Relaxed crystal structures

Li2CoGeS4 (Pc), relaxed in r2SCAN:
{"group": "Pc", "cell": {"a": 6.215, "b": 6.516, "c": 9.995, "beta": 128.37}, "sites": [["Li", "2a", 0, 0.1586, 0], ["Li", "2a", 0.2522, 0.3311, 0.756], ["Co", "2a", 0.7422, 0.3229, 0.2478], ["Ge", "2a", 0.4941, 0.1764, 0.5023], ["S", "2a", 0.1272, 0.1915, 0.4938], ["S", "2a", 0.3921, 0.3194, 0.2675], ["S", "2a", 0.618, 0.148, 0.0122], ["S", "2a", 0.8395, 0.3427, 0.7342]]}

Li2CoGeO4 (Pc), relaxed in r2SCAN:
{"group": "Pc", "cell": {"a": 5.017, "b": 5.446, "c": 8.072, "beta": 128.35}, "sites": [["Li", "2a", 0, 0.1636, 0], ["Li", "2a", 0.2506, 0.3284, 0.7512], ["Co", "2a", 0.7434, 0.3344, 0.2453], ["Ge", "2a", 0.4938, 0.1681, 0.5002], ["O", "2a", 0.1413, 0.175, 0.4994], ["O", "2a", 0.3753, 0.3227, 0.2712], ["O", "2a", 0.6075, 0.1377, -0.0002], ["O", "2a", 0.837, 0.3204, 0.7291]]}

(H3O)CoF3 (R3c), relaxed in r2SCAN:
{"group": "R3c", "cell": {"a": 5.744, "c": 13.743}, "sites": [["Co", "6a", 0, 0, 0], ["O", "6a", 0, 0, 0.2643], ["F", "18b", 0.4265, -0.0068, 0.2539], ["H", "18b", 0.1708, -0.0039, 0.2523]]}

(H3O)CoCl3 (R3c), relaxed in r2SCAN:
{"group": "R3c", "cell": {"a": 6.828, "c": 16.555}, "sites": [["Co", "6a", 0, 0, 0], ["O", "6a", 0, 0, 0.2643], ["Cl", "18b", 0.4278, -0.0031, 0.2523], ["H", "18b", 0.1427, -0.0007, 0.2505]]}

(H3O)CoBr3 (R3c), relaxed in r2SCAN:
{"group": "R3c", "cell": {"a": 7.244, "c": 17.526}, "sites": [["Co", "6a", 0, 0, 0], ["O", "6a", 0, 0, 0.2664], ["Br", "18b", 0.4227, -0.003, 0.2525], ["H", "18b", 0.1341, -0.0007, 0.2524]]}

Mg3CoO4 (Pm-3m), relaxed in r2SCAN:
{"group": "Pm-3m", "cell": {"a": 4.212}, "sites": [["Mg", "3c", 0, 0.5, 0.5], ["Co", "1a", 0, 0, 0], ["O", "1b", 0.5, 0.5, 0.5], ["O", "3d", 0.5, 0, 0]]}

Li2CoTiO4 (C2), relaxed in r2SCAN:
{"group": "C2", "cell": {"a": 5.736, "b": 5.747, "c": 5.155, "beta": 124.21}, "sites": [["Co", "2a", 0, 0, 0], ["Li", "2a", 0, 0.5027, 0], ["Ti", "2b", 0, 0.2843, 0.5], ["Li", "2b", 0, 0.7637, 0.5], ["O", "4c", 0.2568, 0.0046, 0.5027], ["O", "4c", 0.7722, 0.2456, 0.046]]}

Li2CoZrO4 (I-4m2), relaxed in r2SCAN:
{"group": "I-4m2", "cell": {"a": 4.194, "c": 8.726}, "sites": [["Li", "2a", 0, 0, 0], ["Li", "2c", 0, 0.5, 0.25], ["Co", "2b", 0, 0, 0.5], ["Zr", "2d", 0, 0.5, 0.75], ["O", "4e", 0, 0, 0.2493], ["O", "4f", 0, 0.5, 0.5086]]}

K2PbCoO4 (C2), relaxed in r2SCAN:
{"group": "C2", "cell": {"a": 9.701, "b": 6.239, "c": 5.989, "beta": 126.76}, "sites": [["K", "4c", 0.2404, 0, 0.2498], ["Pb", "2a", 0, 0.5197, 0], ["Co", "2b", 0, 0.9323, 0.5], ["O", "4c", 0.0239, 0.76, 0.7645], ["O", "4c", 0.1902, 0.0851, 0.6534]]}

K2PbGeO4 (R3m), relaxed in r2SCAN:
{"group": "R3m", "cell": {"a": 5.829, "c": 14.884}, "sites": [["K", "3a", 0, 0, 0], ["K", "3a", 0, 0, 0.4878], ["Pb", "3a", 0, 0, 0.2382], ["Ge", "3a", 0, 0, 0.7709], ["O", "3a", 0, 0, 0.6554], ["O", "9b", 0.163, 0.837, 0.8143]]}

Zn3CoO4 (P3m1), relaxed in r2SCAN:
{"group": "P3m1", "cell": {"a": 3.228, "c": 10.434}, "sites": [["Co", "1b", "1/3", "2/3", 0], ["O", "1b", "1/3", "2/3", 0.1903], ["Zn", "1c", "2/3", "1/3", 0.2503], ["O", "1c", "2/3", "1/3", 0.4402], ["Zn", "1b", "1/3", "2/3", 0.5004], ["O", "1b", "1/3", "2/3", 0.6903], ["Zn", "1c", "2/3", "1/3", 0.7507], ["O", "1c", "2/3", "1/3", 0.9403]]}

CoHF3·H2O (P1), relaxed in r2SCAN:
{"group": "P1", "cell": {"a": 3.918, "b": 4.26, "c": 4.785, "alpha": 67.13, "beta": 71.01, "gamma": 89.65}, "sites": [["Co", "1a", 0, 0, 0], ["O", "1a", 0.7469, 0.7387, 0.475], ["H", "1a", 0.1508, 0.3613, 0.2913], ["H", "1a", 0.5557, 0.5631, 0.5206], ["H", "1a", 0.6545, 0.8423, 0.6305], ["F", "1a", 0.044, 0.4615, 0.049], ["F", "1a", 0.2449, 0.264, 0.486], ["F", "1a", 0.5326, 0.9848, 0.9244]]}

MgHF3·H2O (P1), relaxed in r2SCAN:
{"group": "P1", "cell": {"a": 3.896, "b": 4.115, "c": 4.811, "alpha": 67.04, "beta": 71.46, "gamma": 89.53}, "sites": [["Mg", "1a", 0, 0, 0], ["O", "1a", 0.7548, 0.7458, 0.4834], ["H", "1a", 0.1466, 0.347, 0.3115], ["H", "1a", 0.5723, 0.5521, 0.5388], ["H", "1a", 0.6566, 0.8486, 0.6395], ["F", "1a", 0.0381, 0.4594, 0.0641], ["F", "1a", 0.2312, 0.2424, 0.5086], ["F", "1a", 0.5274, 0.9943, 0.9424]]}
